Relaxed structures from a DFT study of the reaction Br* + H* → HBr(g) (recombinative desorption) at two neighbouring atoms of a step's edge (Si-Br and Ge-H) on otherwise H-covered Si(001)-2×1 with unrebonded SB steps

They can include metastable forms and reference structures, such as a clean host or a free molecule. Learned potentials proposed many of the starting structures, and made any amorphous part.

A slab (GeH100Si203), relaxed in r2SCAN+rVV10 with the first 128 atoms held:
304
Lattice="15.3748 0 0 0 30.7495 0 0 0 25" pbc="T T F"
H 1.922 0.789 6
H 5.766 0.789 6
H 9.609 0.789 6
H 13.453 0.789 6
H 1.922 3.055 6
H 5.766 3.055 6
H 9.609 3.055 6
H 13.453 3.055 6
H 1.922 4.633 6
H 5.766 4.633 6
H 9.609 4.633 6
H 13.453 4.633 6
H 1.922 6.899 6
H 5.766 6.899 6
H 9.609 6.899 6
H 13.453 6.899 6
H 1.922 8.476 6
H 5.766 8.476 6
H 9.609 8.476 6
H 13.453 8.476 6
H 1.922 10.742 6
H 5.766 10.742 6
H 9.609 10.742 6
H 13.453 10.742 6
H 1.922 12.32 6
H 5.766 12.32 6
H 9.609 12.32 6
H 13.453 12.32 6
H 1.922 14.586 6
H 5.766 14.586 6
H 9.609 14.586 6
H 13.453 14.586 6
H 1.922 16.164 6
H 5.766 16.164 6
H 9.609 16.164 6
H 13.453 16.164 6
H 1.922 18.43 6
H 5.766 18.43 6
H 9.609 18.43 6
H 13.453 18.43 6
H 1.922 20.007 6
H 5.766 20.007 6
H 9.609 20.007 6
H 13.453 20.007 6
H 1.922 22.273 6
H 5.766 22.273 6
H 9.609 22.273 6
H 13.453 22.273 6
H 1.922 23.851 6
H 5.766 23.851 6
H 9.609 23.851 6
H 13.453 23.851 6
H 1.922 26.117 6
H 5.766 26.117 6
H 9.609 26.117 6
H 13.453 26.117 6
H 1.922 27.695 6
H 5.766 27.695 6
H 9.609 27.695 6
H 13.453 27.695 6
H 1.922 29.961 6
H 5.766 29.961 6
H 9.609 29.961 6
H 13.453 29.961 6
Si 1.922 1.922 6.968
Si 5.766 1.922 6.968
Si 9.609 1.922 6.968
Si 13.453 1.922 6.968
Si 1.922 5.766 6.968
Si 5.766 5.766 6.968
Si 9.609 5.766 6.968
Si 13.453 5.766 6.968
Si 1.922 9.609 6.968
Si 5.766 9.609 6.968
Si 9.609 9.609 6.968
Si 13.453 9.609 6.968
Si 1.922 13.453 6.968
Si 5.766 13.453 6.968
Si 9.609 13.453 6.968
Si 13.453 13.453 6.968
Si 1.922 17.297 6.968
Si 5.766 17.297 6.968
Si 9.609 17.297 6.968
Si 13.453 17.297 6.968
Si 1.922 21.14 6.968
Si 5.766 21.14 6.968
Si 9.609 21.14 6.968
Si 13.453 21.14 6.968
Si 1.922 24.984 6.968
Si 5.766 24.984 6.968
Si 9.609 24.984 6.968
Si 13.453 24.984 6.968
Si 1.922 28.828 6.968
Si 5.766 28.828 6.968
Si 9.609 28.828 6.968
Si 13.453 28.828 6.968
Si 0 1.922 8.327
Si 3.844 1.922 8.327
Si 7.687 1.922 8.327
Si 11.531 1.922 8.327
Si 0 5.766 8.327
Si 3.844 5.766 8.327
Si 7.687 5.766 8.327
Si 11.531 5.766 8.327
Si 0 9.609 8.327
Si 3.844 9.609 8.327
Si 7.687 9.609 8.327
Si 11.531 9.609 8.327
Si 0 13.453 8.327
Si 3.844 13.453 8.327
Si 7.687 13.453 8.327
Si 11.531 13.453 8.327
Si 0 17.297 8.327
Si 3.844 17.297 8.327
Si 7.687 17.297 8.327
Si 11.531 17.297 8.327
Si 0 21.14 8.327
Si 3.844 21.14 8.327
Si 7.687 21.14 8.327
Si 11.531 21.14 8.327
Si 0 24.984 8.327
Si 3.844 24.984 8.327
Si 7.687 24.984 8.327
Si 11.531 24.984 8.327
Si 0 28.828 8.327
Si 3.844 28.828 8.327
Si 7.687 28.828 8.327
Si 11.531 28.828 8.327
Si 0 0.002 9.624
Si 3.844 0.002 9.624
Si 7.687 0.002 9.624
Si 11.531 0.002 9.624
Si 0 7.686 9.624
Si 3.844 7.686 9.624
Si 7.688 7.686 9.624
Si 11.531 7.686 9.624
Si 0.001 3.844 9.745
Si 3.843 3.844 9.745
Si 7.688 3.844 9.745
Si 11.53 3.844 9.745
Si 3.862 11.513 9.714
Si 7.67 11.513 9.714
Si 11.548 11.514 9.716
Si 15.36 11.513 9.713
Si 3.864 15.372 9.686
Si 7.668 15.372 9.686
Si 11.551 15.371 9.688
Si 15.355 15.372 9.686
Si 3.877 19.219 9.682
Si 7.653 19.218 9.682
Si 11.565 19.218 9.683
Si 15.339 19.218 9.683
Si 3.863 23.066 9.686
Si 7.667 23.066 9.686
Si 11.551 23.065 9.686
Si 15.354 23.065 9.686
Si 3.86 26.923 9.714
Si 7.67 26.924 9.714
Si 11.548 26.924 9.714
Si 15.358 26.923 9.714
Si 1.922 0.021 10.932
Si 5.766 0.007 10.932
Si 9.609 0.021 10.932
Si 13.453 0.006 10.932
Si 1.922 7.666 10.932
Si 5.766 7.681 10.932
Si 9.609 7.666 10.932
Si 13.453 7.68 10.933
Si 1.923 15.328 10.994
Si 9.608 15.326 10.997
Si 1.921 19.218 10.953
Si 9.609 19.217 10.955
Si 1.921 23.109 10.994
Si 9.609 23.109 10.994
Si 1.924 11.442 11.052
Si 9.607 11.442 11.052
Si 5.766 11.519 11.141
Si 13.457 11.515 11.138
Si 5.766 15.387 11.099
Si 13.455 15.385 11.101
Si 5.764 19.22 11.124
Si 13.451 19.217 11.127
Si 5.765 23.052 11.099
Si 13.453 23.051 11.1
Si 5.765 26.919 11.14
Si 13.453 26.919 11.14
Si 1.922 26.994 11.052
Si 9.609 26.994 11.052
Si 1.922 3.843 11.153
Si 5.766 3.844 11.151
Si 9.609 3.844 11.153
Si 13.453 3.843 11.151
Si 1.929 13.382 12.332
Si 9.593 13.379 12.332
Si 1.921 17.287 12.268
Si 9.607 17.285 12.271
Si 1.921 21.15 12.268
Si 9.608 21.151 12.268
Si 1.921 25.054 12.334
Si 9.609 25.055 12.333
Si 1.922 1.831 12.416
Si 5.766 1.826 12.411
Si 9.609 1.831 12.416
Si 13.453 1.825 12.411
Si 1.922 5.856 12.416
Si 5.766 5.862 12.411
Si 9.609 5.856 12.416
Si 13.453 5.861 12.411
Si 1.922 9.487 12.4
Si 5.766 9.502 12.408
Si 9.609 9.487 12.4
Si 13.454 9.501 12.408
Si 1.922 28.949 12.399
Si 5.765 28.935 12.407
Si 9.609 28.95 12.399
Si 13.453 28.935 12.407
Si 5.764 13.484 12.495
Si 13.478 13.477 12.488
Si 5.763 17.297 12.519
Si 13.451 17.292 12.527
Si 5.765 21.144 12.521
Si 13.452 21.142 12.522
Si 5.765 24.957 12.496
Si 13.453 24.956 12.496
Si -0.001 1.21 13.629
Si 3.845 1.21 13.628
Si 7.687 1.21 13.629
Si 11.532 1.21 13.628
Si 0 6.476 13.629
Si 3.845 6.477 13.629
Si 7.687 6.477 13.629
Si 11.532 6.477 13.629
Si 0.001 8.888 13.624
Si 3.844 8.888 13.624
Si 7.688 8.888 13.624
Si 11.531 8.888 13.624
Si 0 29.548 13.624
Si 3.843 29.548 13.624
Si 7.688 29.548 13.624
Si 11.531 29.548 13.624
Si 0.084 13.478 13.769
Si 3.776 13.481 13.769
Si 7.752 13.484 13.77
Ge 11.47 13.474 13.797
Si 0.111 17.297 13.763
Si 3.732 17.299 13.76
Si 7.793 17.303 13.761
Si 11.417 17.302 13.768
Si 0.11 21.139 13.761
Si 3.732 21.14 13.761
Si 7.797 21.143 13.76
Si 11.419 21.144 13.761
Si 0.071 24.957 13.768
Si 3.772 24.957 13.769
Si 7.758 24.959 13.767
Si 11.459 24.959 13.768
H 0.097 12.26 14.64
H 3.76 12.264 14.64
H 7.768 12.269 14.644
H 0.087 26.174 14.64
H 3.755 26.175 14.64
H 7.775 26.178 14.637
H 11.443 26.178 14.637
H 11.45 12.218 14.689
H 3.847 1.738 15.025
H 7.684 1.738 15.025
H 11.535 1.738 15.025
H 15.371 1.739 15.025
H 3.848 5.949 15.025
H 7.684 5.949 15.025
H 11.534 5.949 15.025
H 15.372 5.948 15.025
H 0.008 9.418 15.019
H 3.836 9.418 15.019
H 7.695 9.418 15.019
H 11.524 9.417 15.019
Si 0.72 15.387 14.997
Si 3.131 15.389 14.996
Si 8.388 15.395 15
Si 10.796 15.415 15.026
Si 0.718 19.219 14.98
Si 3.126 19.219 14.979
Si 8.403 19.223 14.979
Si 10.81 19.226 14.98
Si 0.716 23.05 14.996
Si 3.127 23.05 14.996
Si 8.403 23.053 14.996
Si 10.814 23.053 14.996
H 0.008 29.018 15.019
H 3.836 29.018 15.019
H 7.695 29.019 15.019
H 11.523 29.019 15.019
H 0.183 15.402 16.39
H 3.668 15.408 16.388
H 7.838 15.41 16.388
H 11.323 15.439 16.422
H 0.183 19.219 16.373
H 3.663 19.219 16.372
H 7.865 19.222 16.372
H 11.346 19.225 16.373
H 0.18 23.031 16.389
H 3.664 23.031 16.389
H 7.866 23.033 16.388
H 11.35 23.034 16.389

A slab (GeH98Si203), relaxed in r2SCAN+rVV10 with the first 128 atoms held:
302
Lattice="15.3748 0 0 0 30.7495 0 0 0 25" pbc="T T F"
H 1.922 0.789 6
H 5.766 0.789 6
H 9.609 0.789 6
H 13.453 0.789 6
H 1.922 3.055 6
H 5.766 3.055 6
H 9.609 3.055 6
H 13.453 3.055 6
H 1.922 4.633 6
H 5.766 4.633 6
H 9.609 4.633 6
H 13.453 4.633 6
H 1.922 6.899 6
H 5.766 6.899 6
H 9.609 6.899 6
H 13.453 6.899 6
H 1.922 8.476 6
H 5.766 8.476 6
H 9.609 8.476 6
H 13.453 8.476 6
H 1.922 10.742 6
H 5.766 10.742 6
H 9.609 10.742 6
H 13.453 10.742 6
H 1.922 12.32 6
H 5.766 12.32 6
H 9.609 12.32 6
H 13.453 12.32 6
H 1.922 14.586 6
H 5.766 14.586 6
H 9.609 14.586 6
H 13.453 14.586 6
H 1.922 16.164 6
H 5.766 16.164 6
H 9.609 16.164 6
H 13.453 16.164 6
H 1.922 18.43 6
H 5.766 18.43 6
H 9.609 18.43 6
H 13.453 18.43 6
H 1.922 20.007 6
H 5.766 20.007 6
H 9.609 20.007 6
H 13.453 20.007 6
H 1.922 22.273 6
H 5.766 22.273 6
H 9.609 22.273 6
H 13.453 22.273 6
H 1.922 23.851 6
H 5.766 23.851 6
H 9.609 23.851 6
H 13.453 23.851 6
H 1.922 26.117 6
H 5.766 26.117 6
H 9.609 26.117 6
H 13.453 26.117 6
H 1.922 27.695 6
H 5.766 27.695 6
H 9.609 27.695 6
H 13.453 27.695 6
H 1.922 29.961 6
H 5.766 29.961 6
H 9.609 29.961 6
H 13.453 29.961 6
Si 1.922 1.922 6.968
Si 5.766 1.922 6.968
Si 9.609 1.922 6.968
Si 13.453 1.922 6.968
Si 1.922 5.766 6.968
Si 5.766 5.766 6.968
Si 9.609 5.766 6.968
Si 13.453 5.766 6.968
Si 1.922 9.609 6.968
Si 5.766 9.609 6.968
Si 9.609 9.609 6.968
Si 13.453 9.609 6.968
Si 1.922 13.453 6.968
Si 5.766 13.453 6.968
Si 9.609 13.453 6.968
Si 13.453 13.453 6.968
Si 1.922 17.297 6.968
Si 5.766 17.297 6.968
Si 9.609 17.297 6.968
Si 13.453 17.297 6.968
Si 1.922 21.14 6.968
Si 5.766 21.14 6.968
Si 9.609 21.14 6.968
Si 13.453 21.14 6.968
Si 1.922 24.984 6.968
Si 5.766 24.984 6.968
Si 9.609 24.984 6.968
Si 13.453 24.984 6.968
Si 1.922 28.828 6.968
Si 5.766 28.828 6.968
Si 9.609 28.828 6.968
Si 13.453 28.828 6.968
Si 0 1.922 8.327
Si 3.844 1.922 8.327
Si 7.687 1.922 8.327
Si 11.531 1.922 8.327
Si 0 5.766 8.327
Si 3.844 5.766 8.327
Si 7.687 5.766 8.327
Si 11.531 5.766 8.327
Si 0 9.609 8.327
Si 3.844 9.609 8.327
Si 7.687 9.609 8.327
Si 11.531 9.609 8.327
Si 0 13.453 8.327
Si 3.844 13.453 8.327
Si 7.687 13.453 8.327
Si 11.531 13.453 8.327
Si 0 17.297 8.327
Si 3.844 17.297 8.327
Si 7.687 17.297 8.327
Si 11.531 17.297 8.327
Si 0 21.14 8.327
Si 3.844 21.14 8.327
Si 7.687 21.14 8.327
Si 11.531 21.14 8.327
Si 0 24.984 8.327
Si 3.844 24.984 8.327
Si 7.687 24.984 8.327
Si 11.531 24.984 8.327
Si 0 28.828 8.327
Si 3.844 28.828 8.327
Si 7.687 28.828 8.327
Si 11.531 28.828 8.327
Si 0 0.002 9.624
Si 3.844 0.002 9.624
Si 7.687 0.002 9.624
Si 11.531 0.002 9.624
Si 0 7.686 9.624
Si 3.844 7.686 9.624
Si 7.688 7.686 9.624
Si 11.531 7.685 9.624
Si 0 3.844 9.746
Si 3.843 3.844 9.746
Si 7.689 3.844 9.746
Si 11.53 3.844 9.746
Si 3.862 11.514 9.714
Si 7.67 11.514 9.713
Si 11.548 11.515 9.716
Si 15.361 11.513 9.713
Si 3.862 15.373 9.684
Si 7.664 15.37 9.687
Si 11.555 15.37 9.687
Si 15.358 15.372 9.685
Si 3.876 19.218 9.682
Si 7.653 19.217 9.683
Si 11.564 19.217 9.684
Si 15.339 19.217 9.684
Si 3.863 23.065 9.686
Si 7.667 23.065 9.686
Si 11.551 23.065 9.686
Si 15.354 23.065 9.686
Si 3.86 26.923 9.714
Si 7.67 26.923 9.714
Si 11.548 26.923 9.714
Si 15.358 26.923 9.714
Si 1.922 0.021 10.932
Si 5.766 0.007 10.932
Si 9.609 0.021 10.932
Si 13.453 0.006 10.932
Si 1.922 7.667 10.932
Si 5.766 7.68 10.932
Si 9.609 7.666 10.932
Si 13.453 7.68 10.932
Si 1.923 15.329 10.994
Si 9.61 15.325 10.99
Si 1.921 19.218 10.954
Si 9.608 19.214 10.957
Si 1.921 23.109 10.995
Si 9.609 23.109 10.993
Si 1.924 11.443 11.052
Si 9.607 11.441 11.051
Si 5.767 11.515 11.14
Si 13.457 11.512 11.136
Si 5.763 15.386 11.099
Si 13.456 15.385 11.101
Si 5.764 19.218 11.125
Si 13.451 19.214 11.129
Si 5.765 23.051 11.099
Si 13.453 23.05 11.1
Si 5.765 26.919 11.14
Si 13.453 26.919 11.14
Si 1.922 26.994 11.052
Si 9.609 26.994 11.052
Si 1.922 3.844 11.153
Si 5.766 3.844 11.152
Si 9.609 3.845 11.155
Si 13.452 3.844 11.152
Si 1.931 13.384 12.331
Si 9.594 13.374 12.338
Si 1.92 17.287 12.269
Si 9.606 17.277 12.273
Si 9.608 21.15 12.267
Si 1.921 21.15 12.268
Si 1.921 25.055 12.334
Si 9.609 25.054 12.333
Si 1.922 1.831 12.416
Si 5.766 1.826 12.411
Si 9.609 1.831 12.417
Si 13.453 1.825 12.411
Si 1.922 5.856 12.416
Si 5.767 5.863 12.413
Si 9.609 5.858 12.419
Si 13.452 5.863 12.413
Si 1.923 9.487 12.4
Si 5.765 9.502 12.407
Si 9.609 9.488 12.396
Si 13.455 9.501 12.406
Si 1.922 28.949 12.399
Si 5.765 28.935 12.407
Si 9.609 28.949 12.399
Si 13.453 28.934 12.407
Si 5.759 13.475 12.499
Si 13.484 13.469 12.491
Si 5.762 17.294 12.523
Si 13.451 17.289 12.53
Si 5.764 21.143 12.521
Si 13.452 21.141 12.522
Si 5.765 24.956 12.495
Si 13.453 24.955 12.495
Si -0.001 1.21 13.629
Si 3.845 1.21 13.628
Si 7.687 1.21 13.629
Si 11.532 1.21 13.629
Si 0 6.477 13.629
Si 3.845 6.477 13.629
Si 7.687 6.482 13.631
Si 11.532 6.483 13.631
Si 0.001 8.889 13.624
Si 3.844 8.889 13.624
Si 7.688 8.895 13.624
Si 11.531 8.897 13.623
Si 0 29.548 13.624
Si 3.843 29.548 13.624
Si 7.688 29.548 13.624
Si 11.531 29.548 13.624
Si 7.751 13.535 13.739
Si 0.089 13.476 13.772
Si 3.772 13.479 13.774
Ge 11.471 13.501 13.788
Si 0.111 17.296 13.765
Si 3.731 17.298 13.762
Si 7.792 17.303 13.763
Si 11.415 17.301 13.767
Si 0.11 21.139 13.762
Si 3.732 21.14 13.761
Si 7.797 21.145 13.76
Si 11.419 21.145 13.76
Si 0.07 24.957 13.768
Si 3.772 24.957 13.769
Si 7.758 24.96 13.767
Si 11.46 24.96 13.768
H 0.107 12.258 14.641
H 3.751 12.262 14.643
H 0.087 26.174 14.64
H 3.756 26.174 14.64
H 7.775 26.179 14.636
H 11.443 26.179 14.636
H 3.847 1.738 15.025
H 7.684 1.738 15.025
H 11.534 1.737 15.026
H 15.371 1.738 15.025
H 3.847 5.949 15.026
H 15.372 5.949 15.026
H 7.684 5.954 15.028
H 11.535 5.956 15.028
H 0.008 9.419 15.019
H 3.837 9.419 15.019
H 7.696 9.432 15.017
H 11.523 9.433 15.016
Si 0.72 15.386 15
Si 3.131 15.389 14.999
Si 8.387 15.394 15.016
Si 10.787 15.416 15.042
Si 0.718 19.219 14.981
Si 3.125 19.219 14.98
Si 8.403 19.226 14.98
Si 10.809 19.228 14.981
Si 0.716 23.049 14.996
Si 3.127 23.05 14.996
Si 8.403 23.054 14.996
Si 10.813 23.054 14.996
H 0.008 29.018 15.019
H 3.836 29.018 15.019
H 7.695 29.018 15.019
H 11.523 29.018 15.019
H 0.182 15.401 16.392
H 3.669 15.408 16.391
H 7.823 15.418 16.397
H 11.324 15.457 16.433
H 0.181 19.22 16.374
H 3.662 19.22 16.373
H 7.864 19.225 16.373
H 11.346 19.225 16.374
H 0.18 23.031 16.389
H 3.663 23.031 16.389
H 7.866 23.033 16.388
H 11.35 23.033 16.389
